Relaxed surfaces of HfNi5 (F-43m)

Miller indices refer to the conventional cell with roughly a = 6.6 Å. A slab's termination, or an adsorbate's site, needn't be the most stable one. Unless it was free, the lattice is the bulk crystal's, which may come from another functional.

A (210) slab (7 Hf and 35 Ni atoms, net moment 12.7 μB), relaxed in r2SCAN with the first 15 atoms held:
42
Lattice="6.6184 0 0 -3.3092 7.3996 0 0 0 25.0012" pbc="T T F"
Ni 0.819 3.326 10.818
Ni 2.491 7.018 10.834
Hf 0 5.92 11.2
Ni 4.128 1.114 11.582
Ni 2.491 4.821 11.566
Ni -1.655 3.7 11.94
Ni 2.491 2.578 12.314
Ni -2.491 6.286 12.298
Hf 0 1.48 12.68
Ni 2.491 0.382 13.046
Ni 0.819 4.074 13.061
Ni 1.655 6.66 13.42
Ni 4.128 1.846 13.778
Ni -0.819 5.538 13.794
Hf 3.309 4.44 14.16
Ni 2.652 1.289 7.858
Ni 4.945 2.229 7.895
Ni 3.874 4.656 7.926
Hf 3.306 7.395 8.447
Ni 0.91 2.572 8.558
Ni -0.889 6.369 8.55
Ni -0.749 4.126 9.166
Ni 1.661 5.117 9.164
Ni 4.15 0.303 9.255
Hf 3.313 2.934 9.84
Ni -0.794 1.893 10.072
Ni -2.457 5.525 10.087
Ni 1.63 0.737 10.468
Ni -0.832 3.329 14.512
Ni -2.52 7.02 14.557
Ni 1.65 2.227 14.872
Ni 5.819 1.085 15.345
Ni 0.833 4.813 15.261
Hf 3.334 0.032 15.534
Ni 4.108 2.672 16.079
Ni 2.509 6.248 16.102
Ni -1.666 5.194 16.212
Ni 0.995 0.23 16.768
Ni 2.437 4.065 16.802
Hf 0.009 2.949 16.873
Ni 2.434 1.819 17.43
Ni 0.476 5.587 17.411
